Relaxed point defects in ThMg15 (P-6m2)

Each is one defect in a periodic cell, named by the atoms that it adds and removes. Nearby atoms may have rearranged, and its site needn't be the most stable one. Unless it was free, the lattice is the bulk crystal's, which may come from another functional.

One interstitial F atom (FMg60Th4), relaxed in r2SCAN with the lattice free:
65
Lattice="0.0089 -0.0051 -10.344 -6.5427 -11.3322 0 -6.5638 11.3444 0.0112" pbc="T T T"
Th -3.268 -5.666 -10.329
Th 0.002 -0.001 -10.329
Mg -11.396 2.803 -10.232
Mg -9.817 -1.886 -7.868
Mg -3.262 -1.893 -7.871
Mg -6.546 3.78 -7.868
Mg -6.563 -7.542 -7.848
Mg -8.18 -4.712 -7.675
Mg -4.924 -4.714 -7.676
Mg -6.542 -1.895 -7.683
Mg -11.445 0.93 -7.651
Mg -4.901 0.948 -7.683
Mg -8.193 0.953 -7.689
Mg -1.65 0.957 -7.676
Mg -9.799 3.782 -7.651
Mg -3.28 3.775 -7.675
Mg -8.169 6.631 -7.668
Mg -4.925 6.622 -7.673
Mg -6.555 9.426 -7.668
Mg -4.934 -8.482 -5.264
Mg -8.184 -8.474 -5.177
Mg -6.567 -5.673 -5.177
Mg -3.255 -5.645 -5.189
Mg -11.437 -2.814 -5.163
Mg -8.203 -2.816 -5.174
Mg -4.879 -2.807 -5.179
Mg -1.658 -2.819 -5.169
Mg -9.8 -0.037 -5.175
Mg -6.535 -0.003 -5.19
Mg -3.279 -0.035 -5.179
Mg -0.009 -0.024 -5.189
Mg -8.139 2.841 -5.175
Mg -4.933 2.847 -5.174
Mg -6.552 5.647 -5.163
Mg -3.289 5.677 -5.168
F -4.91 -8.497 -3.236
Mg -8.168 -4.72 -2.664
Mg -4.915 -4.704 -2.669
Mg -6.54 -1.899 -2.671
Mg -8.171 0.941 -2.688
Mg -4.896 0.949 -2.671
Mg -1.654 0.944 -2.669
Mg -3.267 3.768 -2.664
Mg -8.182 6.634 -2.652
Mg -4.928 6.624 -2.663
Mg -6.564 9.436 -2.652
Mg -11.448 0.869 -2.639
Mg -9.747 3.815 -2.639
Mg -9.804 -1.899 -2.476
Mg -3.272 -1.887 -2.477
Mg -6.528 3.775 -2.476
Mg -6.592 -7.526 -2.447
Mg -6.553 -5.591 0.001
Mg -8.115 -2.871 0.002
Mg -4.986 -2.866 0.001
Th -6.556 0.008 -0.006
Mg -9.836 0.099 -0.006
Mg -3.282 0.086 0.001
Mg -8.274 2.804 -0.006
Mg -4.842 2.799 0.002
Mg -1.705 2.805 0.001
Th -3.291 5.678 -0.002
Mg -6.564 5.754 -0.001
Mg -8.126 8.47 0.006
Mg -4.993 8.475 -0.001
